Relaxed structures from a DFT study of N on O's site in amorphous In-Ga-Zn oxide (In:Ga:Zn = 1:2:1)

They can include metastable forms and reference structures, such as a clean host or a free molecule. Learned potentials proposed many of the starting structures, and made any amorphous part.

A periodic cell (Ga36In18NO98Zn18, charge +1), relaxed in r2SCAN:
171
Lattice="12.9681 0 0 0 12.9681 0 0 0 12.9681" pbc="T T T"
In 8.575 12.776 0.048
Zn 3.781 0.557 0.085
O 0.051 1.527 0.13
Ga 5.868 10.709 0.135
Ga 1.213 6.29 0.176
O 2.729 7.483 0.193
Ga 11.534 8.504 0.188
Zn 2.478 3.565 0.39
O 12.637 5.023 0.355
O 11.786 10.356 0.443
O 2.155 12.529 0.442
O 5.338 5.316 0.59
O 6.947 9.244 0.699
Ga 8.726 9.833 0.818
In 11.084 1.596 0.887
O 0.051 7.662 0.9
O 9.841 8.289 0.933
O 4.742 11.879 1.091
O 7.74 3.643 1.228
O 2.258 5.202 1.248
Ga 9.357 6.528 1.239
O 7.255 11.758 1.166
N 3.292 2.095 1.282
O 1.938 10.001 1.335
Zn 3.801 6.386 1.414
Ga 0.933 0.499 1.461
O 9.168 1.15 1.578
Ga 6.663 5.058 1.821
O 7.702 6.555 1.977
O 11.935 12.868 2.003
O 1.935 2.007 2.091
Ga 12.292 4.697 2.104
Ga 0.89 8.786 2.139
Zn 6.439 8.117 2.228
O 9.545 10.726 2.295
Ga 11.405 11.061 2.299
O 6.363 1.449 2.444
Ga 7.991 2.226 2.445
O 11.553 3.017 2.376
O 10.702 5.813 2.401
In 3 11.499 2.4
Ga 6.05 12.575 2.354
Zn 4.498 1.959 2.778
O 4.677 7.482 2.76
O 12.307 9.497 2.929
O 1.19 12.388 2.999
O 4.321 0.027 3.377
O 1.826 7.793 3.365
O 0.497 4.811 3.541
O 6.272 4.756 3.581
O 7.298 8.793 3.836
Ga 12.647 0.051 3.943
O 8.852 3.022 3.869
O 3.679 3.259 3.937
Ga 3.542 8.375 3.898
O 3.689 10.24 3.949
O 6.762 11.811 3.904
Ga 10.704 2.783 4.023
In 1.658 3.078 4.028
In 8.421 10.612 4.12
Ga 10.711 6.077 4.237
Zn 0.763 6.596 4.395
O 11.558 11.483 4.361
O 11.202 1.132 4.538
Ga 4.862 4.313 4.732
Ga 11.657 9.465 4.68
O 11.879 7.367 4.795
O 0.931 1.257 4.884
O 11.134 4.361 4.952
O 9.094 6.356 5.032
In 7.776 4.315 5.13
O 9.849 9.336 5.112
In 5.147 12.267 5.108
Ga 7.67 7.646 5.157
O 6.049 3.202 5.644
O 3.334 8.28 5.768
Zn 10.438 12.727 5.782
Zn 3.024 10.202 5.872
O 4.174 5.407 6.036
O 1.587 11.501 6.001
Ga 1.954 0.373 6.108
O 1.611 3.652 6.146
O 7.001 6.152 6.152
O 8.778 11.488 6.18
O 12.638 9.46 6.273
O 0.853 6.342 6.363
O 3.724 0.271 6.473
In 12.662 4.443 6.472
O 6.144 0.389 6.729
O 9.296 1.186 6.658
Zn 2.776 6.723 6.727
O 7.603 8.74 6.675
O 4.888 10.728 6.675
Ga 9.18 9.718 6.89
O 8.809 4.108 6.968
Ga 0.122 11.077 7.02
In 12.258 7.581 7.106
Ga 5.524 5.838 7.24
O 11.769 2.693 7.314
In 9.175 6.252 7.267
O 11.608 12.085 7.286
In 5.508 2.394 7.429
Ga 9.926 2.672 7.397
Zn 5.841 9.182 7.402
O 11.31 5.665 7.586
O 10.179 8.121 7.646
In 8.003 12.945 7.694
O 1.188 0.644 7.823
Ga 2.446 3.902 7.775
Ga 4.957 12.244 7.804
O 5.214 7.421 8.065
O 5.922 4.423 8.287
O 3.652 2.624 8.391
O 2.78 5.623 8.423
Ga 0.021 1.933 8.483
O 9.197 10.348 8.681
O 0.99 10.956 8.717
O 0.956 3.5 8.845
O 6.94 1.929 8.931
Zn 10.628 11.762 8.868
O 6.51 12.096 8.987
O 12.683 8.266 9.113
Ga 2.003 12.48 9.105
In 7.668 3.941 9.237
O 3.763 11.939 9.169
O 9.682 3.059 9.253
Zn 10.64 4.808 9.253
O 8.854 5.762 9.326
O 5.938 9.508 9.492
O 9.258 12.947 9.507
In 10.369 8.687 9.741
Ga 5.429 7.779 9.874
Ga 0.276 9.86 10.009
O 12.214 1.495 10.113
Ga 2.986 5.953 10.229
In 7.766 10.399 10.263
O 11.445 10.493 10.25
O 3.661 7.661 10.445
Zn 4.776 10.869 10.404
O 2.01 0.684 10.482
In 3.356 2.45 10.481
Zn 12.747 6.876 10.505
In 6.472 0.651 10.558
In 10.115 1.514 10.627
O 11.9 5.071 10.577
Zn 0.561 4.1 10.718
O 8.556 8.505 10.672
O 4.058 4.597 10.934
O 6.329 6.64 10.968
Zn 8.313 6.665 11.119
O 1.378 6.019 11.192
O 7.117 4.043 11.315
O 1.475 9.549 11.342
Ga 0.451 0.844 11.447
O 4.728 1.259 11.483
O 11.413 7.892 11.452
O 6.5 11.589 11.512
O 0.035 11.996 11.582
O 1.769 3.038 11.651
Ga 5.631 5.114 11.743
O 8.001 1.44 11.791
Ga 3.051 8.716 11.914
Ga 11.229 11.403 11.944
O 4.419 9.933 12.046
O 10.548 0.164 12.245
O 9.241 10.829 12.242
O 10.143 3 12.296
Zn 11 4.834 12.279
Ga 8.284 3.236 12.489
O 9.273 5.692 12.563
Zn 1.204 10.941 12.761

A periodic cell (Ga36In18NO98Zn18, charge +1), relaxed in HSE06:
171
Lattice="12.9681 0 0 0 12.9681 0 0 0 12.9681" pbc="T T T"
In 8.574 12.775 0.046
Zn 3.782 0.574 0.098
O 0.042 1.511 0.119
Ga 5.865 10.717 0.129
Ga 1.216 6.305 0.176
O 2.727 7.506 0.175
Ga 11.527 8.508 0.186
Zn 2.524 3.587 0.393
O 12.635 5.037 0.364
O 2.157 12.538 0.434
O 11.755 10.355 0.454
O 5.351 5.323 0.583
O 6.946 9.265 0.717
Ga 8.726 9.835 0.828
In 11.083 1.582 0.882
O 0.05 7.678 0.892
O 9.838 8.29 0.935
O 4.739 11.871 1.101
O 7.721 3.625 1.224
O 2.271 5.227 1.234
Ga 9.36 6.532 1.246
O 7.242 11.781 1.15
N 3.276 2.097 1.313
Zn 3.811 6.414 1.389
O 1.915 10.02 1.351
Ga 0.947 0.512 1.45
O 9.162 1.16 1.557
Ga 6.665 5.05 1.822
O 7.702 6.543 1.974
O 11.926 12.869 2.007
O 1.95 2.011 2.088
Ga 12.29 4.689 2.105
Ga 0.874 8.797 2.141
Zn 6.443 8.116 2.239
O 9.529 10.724 2.312
Ga 11.389 11.065 2.306
Ga 7.989 2.219 2.447
O 11.525 3.02 2.355
O 10.704 5.817 2.408
In 2.993 11.5 2.404
Ga 6.048 12.563 2.361
O 6.37 1.434 2.478
Zn 4.497 1.945 2.799
O 4.671 7.49 2.76
O 12.294 9.506 2.936
O 1.191 12.412 2.986
O 4.33 0.006 3.389
O 1.808 7.791 3.354
O 0.507 4.786 3.531
O 6.276 4.735 3.58
O 7.323 8.779 3.84
Ga 12.645 0.057 3.932
O 8.849 3.02 3.869
Ga 3.521 8.369 3.889
O 3.657 10.225 3.929
O 6.762 11.797 3.909
Ga 10.7 2.786 4.01
In 1.668 3.071 4.041
O 3.681 3.242 3.974
In 8.412 10.6 4.133
Ga 10.714 6.078 4.237
Zn 0.753 6.587 4.385
O 11.562 11.494 4.359
O 11.214 1.147 4.542
Ga 4.868 4.311 4.737
Ga 11.652 9.473 4.684
O 11.876 7.367 4.795
O 0.946 1.253 4.878
O 11.151 4.361 4.934
O 9.112 6.361 5.05
In 7.775 4.306 5.136
O 9.851 9.354 5.127
In 5.178 12.306 5.121
Ga 7.692 7.643 5.166
O 6.054 3.218 5.666
O 3.318 8.275 5.754
Zn 10.441 12.731 5.788
Zn 3.04 10.207 5.854
O 4.193 5.416 6.032
O 1.58 11.492 6.011
Ga 1.947 0.358 6.109
O 7.02 6.148 6.144
O 1.594 3.657 6.162
O 8.764 11.488 6.191
O 12.623 9.457 6.276
O 0.84 6.34 6.357
O 3.716 0.253 6.468
In 12.652 4.446 6.459
O 6.134 0.421 6.74
O 9.294 1.177 6.675
Zn 2.772 6.714 6.72
O 7.601 8.749 6.666
O 4.9 10.748 6.661
O 8.834 4.106 6.947
Ga 9.172 9.718 6.899
Ga 0.116 11.069 7.022
In 12.255 7.582 7.101
Ga 5.545 5.844 7.229
O 11.769 2.714 7.34
In 9.199 6.234 7.266
O 11.602 12.069 7.287
Ga 9.925 2.664 7.401
Zn 5.844 9.194 7.399
In 5.528 2.426 7.454
O 11.321 5.666 7.582
O 10.174 8.112 7.655
In 7.988 12.941 7.691
O 1.182 0.641 7.819
Ga 2.435 3.895 7.788
Ga 4.93 12.26 7.795
O 5.228 7.421 8.056
O 5.956 4.441 8.284
O 3.668 2.639 8.396
O 2.769 5.614 8.426
Ga 0.022 1.929 8.491
O 9.185 10.342 8.691
O 0.97 10.959 8.723
O 0.977 3.468 8.878
Zn 10.616 11.761 8.868
O 6.93 1.949 8.954
O 6.478 12.122 8.98
O 12.677 8.264 9.106
Ga 1.991 12.475 9.101
Zn 10.655 4.791 9.247
O 3.744 11.928 9.159
O 9.675 3.052 9.253
In 7.676 3.945 9.258
O 8.865 5.748 9.314
O 5.956 9.499 9.489
O 9.249 12.959 9.49
In 10.378 8.692 9.735
Ga 5.439 7.772 9.861
Ga 0.266 9.855 10.008
O 12.197 1.469 10.105
Ga 2.992 5.949 10.228
In 7.771 10.373 10.277
O 11.438 10.494 10.251
O 3.678 7.653 10.437
Zn 4.793 10.869 10.384
O 1.98 0.689 10.468
In 3.345 2.438 10.473
Zn 12.741 6.871 10.504
In 6.462 0.648 10.553
In 10.106 1.505 10.619
O 11.903 5.061 10.581
Zn 0.579 4.107 10.735
O 8.581 8.503 10.675
O 4.075 4.604 10.925
O 6.339 6.639 10.957
Zn 8.325 6.661 11.116
O 1.385 6.029 11.19
O 7.132 4.048 11.325
O 1.491 9.56 11.32
Ga 0.426 0.814 11.44
O 11.429 7.92 11.444
O 4.715 1.246 11.461
O 6.512 11.575 11.497
O 0.022 11.977 11.592
O 1.807 3.058 11.661
Ga 5.641 5.119 11.738
O 7.982 1.42 11.791
Ga 3.06 8.72 11.887
O 4.421 9.941 12.031
Ga 11.218 11.393 11.952
O 10.538 0.159 12.236
O 10.126 2.983 12.286
Zn 10.999 4.817 12.281
O 9.234 10.832 12.255
Ga 8.273 3.203 12.493
O 9.294 5.71 12.571
Zn 1.228 10.942 12.751

A periodic cell (Ga36In18NO98Zn18, net moment 1 μB), relaxed in r2SCAN:
171
Lattice="12.9681 0 0 0 12.9681 0 0 0 12.9681" pbc="T T T"
In 8.541 12.808 0.029
O 0.019 1.502 0.134
Ga 11.406 8.412 0.143
Ga 5.782 10.714 0.108
Ga 1.177 6.3 0.237
O 2.65 7.563 0.27
O 11.656 10.272 0.386
Zn 2.71 3.578 0.492
O 12.701 5.009 0.457
O 5.204 5.198 0.502
O 6.826 9.26 0.711
O 9.681 8.277 0.812
Ga 8.606 9.829 0.768
O 12.957 7.729 0.884
In 11.127 1.44 1.022
N 3.304 1.894 1.148
O 7.17 11.778 1.087
O 4.642 11.892 1.087
O 7.691 3.632 1.171
Ga 9.178 6.52 1.211
Ga 1.489 1.14 1.292
O 2.275 5.209 1.287
Zn 3.804 6.416 1.369
O 1.833 10.201 1.357
O 9.126 1.117 1.59
Ga 6.549 4.998 1.738
O 7.468 6.569 1.825
Ga 12.838 4.151 2.073
Ga 0.817 8.895 2.074
Ga 11.262 10.973 2.113
O 11.22 3.196 2.188
O 0.948 2.654 2.336
Zn 6.368 8.149 2.266
O 9.432 10.645 2.29
Ga 6.027 12.578 2.321
O 11.658 12.72 2.275
O 6.326 1.444 2.392
Ga 7.955 2.24 2.402
O 10.425 5.94 2.374
In 2.971 11.566 2.504
O 1.311 12.792 2.603
Zn 4.453 1.904 2.703
O 4.614 7.476 2.756
O 12.267 9.656 2.986
O 1.717 7.902 3.329
O 4.344 0.02 3.432
O 6.223 4.604 3.475
Ga 12.84 0.156 3.806
O 3.657 3.269 3.772
O 0.421 4.818 3.754
O 6.769 11.804 3.834
Ga 10.656 2.9 3.915
O 8.782 2.965 3.884
Ga 3.461 8.376 3.857
O 7.274 8.777 3.886
O 3.652 10.222 3.934
Ga 10.597 6.101 4.132
In 1.673 3.087 4.238
In 8.387 10.596 4.173
Zn 0.683 6.646 4.321
O 11.512 1.424 4.506
Ga 4.848 4.264 4.686
Ga 11.69 9.287 4.705
O 11.802 7.352 4.755
O 1.226 1.145 4.858
O 12.204 11.773 4.948
O 10.972 4.426 4.96
In 7.738 4.29 5.122
O 9.037 6.371 5.144
O 9.925 9.478 5.136
In 5.292 12.342 5.147
Ga 7.543 7.557 5.168
O 6.022 3.13 5.582
O 3.378 8.214 5.722
O 6.638 6.067 5.784
Zn 10.956 0.147 5.912
Zn 3.169 10.14 5.933
O 4.02 5.195 6.078
O 1.822 11.462 6.136
Ga 2.115 0.332 6.174
O 12.724 9.411 6.236
O 8.482 11.313 6.246
O 1.516 3.618 6.277
In 12.592 4.495 6.332
O 0.833 6.367 6.299
O 3.891 0.333 6.545
O 6.287 0.389 6.731
O 9.452 1.175 6.656
Zn 2.74 6.693 6.673
O 5.018 10.713 6.653
Ga 0.059 11.191 6.685
O 7.69 8.482 6.787
Ga 9.161 9.677 6.921
O 8.8 4.122 6.979
Ga 5.438 5.803 7.166
In 12.367 7.609 7.208
In 9.336 6.268 7.281
In 5.542 2.364 7.4
Ga 9.978 2.708 7.421
O 11.839 2.776 7.409
Zn 5.936 9.155 7.417
O 11.65 12.144 7.466
O 11.392 5.674 7.659
O 10.285 8.161 7.661
In 8.127 12.887 7.66
O 1.204 0.656 7.772
Ga 2.474 3.942 7.805
Ga 5.044 12.22 7.819
O 5.214 7.389 8.025
O 5.979 4.437 8.204
O 3.712 2.666 8.335
O 2.711 5.688 8.415
Ga 0.122 1.959 8.561
O 0.942 10.926 8.639
O 9.178 10.319 8.718
O 7.006 1.954 8.873
Zn 10.633 11.713 8.948
O 6.581 12.088 8.979
Ga 1.97 12.402 9.011
O 1.179 3.407 9.075
O 3.761 11.879 9.105
In 7.709 3.962 9.182
O 12.759 8.207 9.194
O 9.711 3.061 9.266
Zn 10.712 4.776 9.336
O 8.928 5.781 9.314
O 5.915 9.479 9.481
O 9.283 12.961 9.542
Ga 5.411 7.74 9.841
In 10.324 8.639 9.767
Ga 0.294 9.881 9.969
O 12.284 1.502 10.177
Ga 2.934 5.947 10.225
O 1.975 0.702 10.309
In 7.731 10.395 10.287
O 11.421 10.399 10.282
In 3.273 2.437 10.386
Zn 4.726 10.845 10.384
In 6.552 0.679 10.486
Zn 12.729 6.791 10.542
O 3.654 7.637 10.466
In 10.206 1.52 10.661
O 11.927 4.972 10.712
O 8.497 8.479 10.682
O 4.035 4.58 10.833
Zn 0.574 3.998 10.931
O 6.313 6.609 10.938
Zn 8.307 6.626 11.116
O 4.763 1.281 11.323
O 7.117 4.03 11.252
O 1.385 6.009 11.265
O 1.466 9.585 11.348
O 11.309 7.738 11.438
Ga 0.577 0.746 11.516
O 6.382 11.585 11.477
O 12.965 11.937 11.533
Ga 5.605 5.061 11.657
O 8.008 1.46 11.775
O 1.878 2.99 11.804
Ga 2.998 8.699 11.893
Ga 11.201 11.376 11.909
O 4.34 9.941 12.044
O 9.128 10.838 12.2
O 10.546 0.114 12.296
O 10.16 2.965 12.296
Ga 8.333 3.301 12.446
Zn 11.018 4.772 12.475
O 9.211 5.601 12.552
Zn 1.29 11.079 12.707
Zn 3.95 0.417 12.812
O 2.129 12.835 12.896

A periodic cell (Ga36In18NO98Zn18, net moment 1 μB), relaxed in HSE06:
171
Lattice="12.9681 0 0 0 12.9681 0 0 0 12.9681" pbc="T T T"
In 8.543 12.808 0.04
O 0.016 1.5 0.11
Ga 11.402 8.418 0.145
Ga 5.785 10.716 0.103
Ga 1.178 6.322 0.234
O 2.653 7.579 0.244
O 11.633 10.275 0.398
Zn 2.716 3.615 0.503
O 12.705 5.021 0.455
O 5.209 5.204 0.503
O 6.832 9.283 0.734
O 9.687 8.283 0.834
Ga 8.613 9.83 0.782
O 12.955 7.743 0.885
In 11.138 1.425 1.015
O 7.148 11.809 1.074
O 4.631 11.879 1.091
Ga 1.502 1.132 1.245
N 3.325 1.924 1.162
O 7.674 3.613 1.165
Ga 9.171 6.528 1.217
O 2.27 5.247 1.292
Zn 3.805 6.445 1.355
O 1.802 10.215 1.389
O 9.138 1.133 1.575
Ga 6.549 4.99 1.74
O 7.456 6.563 1.811
Ga 12.885 4.141 2.049
Ga 0.798 8.899 2.093
Ga 11.25 10.975 2.125
O 11.279 3.168 2.183
O 1.038 2.675 2.288
Zn 6.367 8.145 2.279
O 9.419 10.658 2.305
Ga 6.022 12.572 2.333
O 11.674 12.716 2.264
O 6.353 1.429 2.445
Ga 7.969 2.241 2.41
O 10.383 5.917 2.392
In 2.965 11.565 2.516
O 1.335 12.824 2.594
Zn 4.477 1.906 2.719
O 4.601 7.494 2.758
O 12.244 9.656 2.997
O 1.7 7.897 3.331
O 4.357 0.004 3.435
O 6.232 4.59 3.478
O 0.45 4.795 3.734
Ga 12.853 0.166 3.796
O 3.671 3.252 3.818
O 6.758 11.781 3.841
Ga 10.682 2.912 3.903
O 8.808 2.988 3.874
Ga 3.439 8.373 3.861
O 7.303 8.755 3.887
O 3.615 10.214 3.928
Ga 10.597 6.086 4.137
In 1.688 3.088 4.233
In 8.372 10.582 4.184
Zn 0.677 6.623 4.32
O 11.518 1.428 4.492
Ga 4.86 4.268 4.696
O 11.801 7.339 4.736
Ga 11.669 9.251 4.704
O 1.235 1.158 4.852
O 12.223 11.795 4.937
O 11.013 4.424 4.957
In 7.742 4.273 5.13
O 9.918 9.488 5.148
O 9.065 6.374 5.176
Ga 7.571 7.551 5.18
In 5.314 12.378 5.156
O 6.03 3.145 5.608
O 3.355 8.216 5.72
O 6.669 6.057 5.779
Zn 10.961 0.155 5.902
Zn 3.174 10.149 5.924
O 4.048 5.224 6.068
Ga 2.107 0.329 6.168
O 12.695 9.406 6.232
O 8.468 11.309 6.248
O 1.812 11.463 6.15
O 1.52 3.638 6.277
O 0.815 6.371 6.306
In 12.597 4.489 6.358
O 3.882 0.324 6.535
O 5.019 10.735 6.644
O 6.276 0.418 6.745
O 9.445 1.161 6.664
Zn 2.734 6.681 6.672
Ga 0.045 11.187 6.66
O 7.676 8.501 6.775
Ga 9.149 9.675 6.925
O 8.823 4.114 6.964
Ga 5.463 5.81 7.154
In 12.371 7.615 7.224
In 9.369 6.239 7.288
In 5.55 2.397 7.426
Ga 9.973 2.692 7.424
O 11.832 2.773 7.419
Zn 5.928 9.166 7.41
O 11.642 12.13 7.449
O 11.409 5.673 7.673
O 10.278 8.147 7.673
In 8.113 12.876 7.651
O 1.205 0.664 7.766
Ga 2.455 3.928 7.826
Ga 5.022 12.235 7.812
O 5.224 7.387 8.017
O 6.009 4.453 8.198
O 3.717 2.678 8.357
O 2.701 5.674 8.42
Ga 0.112 1.944 8.569
O 0.93 10.937 8.649
O 9.166 10.319 8.716
O 6.979 1.974 8.906
Zn 10.627 11.717 8.937
O 6.557 12.105 8.972
Ga 1.963 12.405 9.001
O 1.155 3.398 9.077
O 3.752 11.885 9.103
In 7.711 3.962 9.201
O 12.753 8.219 9.194
O 9.7 3.049 9.264
Zn 10.717 4.754 9.345
O 8.931 5.763 9.305
O 9.276 0.002 9.522
O 5.926 9.469 9.475
Ga 5.418 7.732 9.828
In 10.329 8.647 9.762
Ga 0.281 9.898 9.976
O 12.262 1.463 10.165
Ga 2.941 5.947 10.224
O 1.947 0.713 10.295
In 7.732 10.377 10.283
O 11.4 10.403 10.276
In 3.272 2.424 10.4
Zn 4.743 10.838 10.362
In 6.536 0.669 10.484
Zn 12.724 6.798 10.547
O 3.665 7.636 10.454
In 10.198 1.509 10.654
O 11.928 4.973 10.718
O 8.515 8.485 10.679
O 4.053 4.592 10.825
Zn 0.591 4.015 10.937
O 6.319 6.612 10.932
Zn 8.314 6.629 11.112
O 4.747 1.253 11.324
O 7.123 4.036 11.262
O 1.39 6.023 11.26
O 1.469 9.588 11.336
O 11.316 7.768 11.435
Ga 0.554 0.699 11.505
O 6.399 11.564 11.464
O 12.934 11.906 11.53
Ga 5.611 5.07 11.66
O 7.977 1.432 11.783
O 1.914 3.025 11.807
Ga 3.003 8.707 11.869
Ga 11.173 11.365 11.914
O 4.34 9.953 12.031
O 9.126 10.843 12.22
O 10.533 0.114 12.291
O 10.131 2.958 12.274
Ga 8.307 3.252 12.447
Zn 11.009 4.764 12.477
O 9.23 5.637 12.558
Zn 1.274 11.059 12.715
Zn 3.933 0.337 12.782
O 2.098 12.827 12.862

A periodic cell (Ga36In18NO98Zn18, charge -1), relaxed in r2SCAN:
171
Lattice="12.9681 0 0 0 12.9681 0 0 0 12.9681" pbc="T T T"
O 0.037 1.508 0.112
Ga 11.405 8.405 0.148
Ga 5.77 10.735 0.117
In 8.547 12.822 0.053
Ga 1.183 6.286 0.242
O 2.652 7.558 0.282
O 11.645 10.268 0.391
Zn 2.812 3.569 0.523
O 12.699 5.011 0.459
O 5.202 5.195 0.512
O 6.824 9.282 0.727
O 9.676 8.277 0.814
Ga 8.605 9.829 0.769
O 12.954 7.722 0.891
In 11.161 1.445 1.025
N 3.374 1.864 1.091
O 7.144 11.822 1.084
O 4.62 11.876 1.098
Ga 1.574 1.177 1.248
O 7.687 3.629 1.186
Ga 9.168 6.521 1.212
O 2.272 5.197 1.297
Zn 3.794 6.407 1.387
O 1.833 10.184 1.368
O 9.143 1.137 1.597
Ga 6.541 4.99 1.754
O 7.453 6.571 1.804
Ga 12.848 4.132 2.061
Ga 0.815 8.886 2.081
Ga 11.261 10.975 2.116
O 11.195 3.222 2.17
Zn 6.36 8.15 2.265
O 9.426 10.653 2.286
Ga 5.984 12.608 2.321
O 11.649 12.72 2.282
Ga 7.951 2.232 2.42
O 0.883 2.606 2.362
O 10.412 5.953 2.378
O 6.318 1.462 2.467
In 2.972 11.57 2.506
O 1.315 12.793 2.537
Zn 4.383 1.931 2.686
O 4.612 7.47 2.767
O 12.258 9.651 2.988
O 1.711 7.893 3.339
O 4.328 0.019 3.459
O 6.237 4.645 3.507
O 0.417 4.819 3.741
Ga 12.878 0.178 3.77
O 3.662 3.302 3.84
O 6.752 11.794 3.816
Ga 10.667 2.908 3.903
O 8.792 2.968 3.894
Ga 3.454 8.371 3.862
O 7.279 8.763 3.884
O 3.637 10.21 3.933
Ga 10.6 6.093 4.133
In 1.677 3.092 4.221
In 8.371 10.599 4.164
Zn 0.683 6.631 4.328
O 11.545 1.446 4.497
Ga 4.861 4.283 4.722
Ga 11.684 9.265 4.702
O 1.275 1.134 4.822
O 11.801 7.344 4.756
O 12.253 11.809 4.94
O 10.977 4.427 4.966
In 7.753 4.292 5.133
O 9.042 6.372 5.145
O 9.923 9.491 5.129
Ga 7.543 7.556 5.178
In 5.31 12.369 5.152
O 6.04 3.154 5.616
O 3.385 8.212 5.728
O 6.667 6.067 5.834
Zn 10.993 0.166 5.899
Zn 3.189 10.142 5.93
O 4.037 5.218 6.115
Ga 2.125 0.326 6.16
O 12.726 9.409 6.223
O 8.461 11.316 6.232
O 1.838 11.453 6.157
O 1.518 3.628 6.267
In 12.594 4.484 6.348
O 0.833 6.372 6.307
O 3.892 0.337 6.573
O 5.031 10.72 6.647
O 6.289 0.407 6.734
O 9.47 1.169 6.653
Zn 2.743 6.698 6.686
Ga 0.061 11.192 6.675
O 7.684 8.498 6.784
Ga 9.155 9.689 6.912
O 8.816 4.121 6.989
Ga 5.452 5.808 7.203
In 12.377 7.618 7.222
In 9.343 6.261 7.281
In 5.542 2.373 7.423
Ga 9.987 2.7 7.43
O 11.844 2.763 7.417
Zn 5.937 9.166 7.433
O 11.605 12.09 7.44
O 10.281 8.16 7.645
In 8.129 12.89 7.648
O 1.159 0.634 7.727
O 11.4 5.678 7.666
Ga 2.459 3.952 7.806
Ga 5.034 12.219 7.824
O 5.22 7.398 8.049
O 5.988 4.443 8.243
O 3.702 2.686 8.331
O 2.692 5.699 8.427
Ga 0.133 1.941 8.589
O 0.916 10.928 8.64
O 9.156 10.315 8.706
O 7.046 1.954 8.853
Zn 10.612 11.71 8.95
O 6.582 12.08 8.96
Ga 1.96 12.402 8.978
O 1.146 3.428 9.056
O 3.737 11.839 9.088
In 7.727 3.959 9.195
O 12.726 8.233 9.208
O 9.724 3.06 9.274
Zn 10.73 4.771 9.34
O 8.943 5.785 9.32
O 5.906 9.487 9.49
O 9.267 12.961 9.553
In 10.319 8.617 9.754
Ga 5.41 7.752 9.865
Ga 0.26 9.933 10.006
O 1.92 0.755 10.221
O 12.276 1.469 10.182
Ga 2.934 5.946 10.237
In 7.725 10.39 10.284
O 11.364 10.383 10.279
In 3.281 2.439 10.392
Zn 4.712 10.867 10.404
In 6.589 0.668 10.466
O 3.654 7.637 10.478
Zn 12.736 6.808 10.551
In 10.219 1.514 10.671
O 11.937 4.977 10.718
O 8.498 8.477 10.682
O 4.063 4.598 10.817
Zn 0.573 3.985 10.944
O 6.321 6.626 10.963
Zn 8.313 6.626 11.124
O 4.753 1.195 11.176
O 7.128 4.038 11.264
O 1.386 6.029 11.272
O 11.294 7.725 11.448
O 1.445 9.555 11.358
Ga 0.617 0.662 11.539
O 6.385 11.572 11.471
O 12.932 11.87 11.471
Ga 5.614 5.07 11.667
O 8.013 1.464 11.783
O 1.92 3.049 11.803
Ga 2.99 8.696 11.904
Ga 11.167 11.363 11.909
O 4.343 9.928 12.046
O 9.122 10.844 12.208
O 10.548 0.111 12.312
O 10.162 2.97 12.294
Ga 8.337 3.299 12.461
Zn 11.021 4.772 12.477
O 9.213 5.6 12.558
Zn 1.287 11.058 12.713
Zn 3.935 0.506 12.799
O 2.07 12.816 12.771
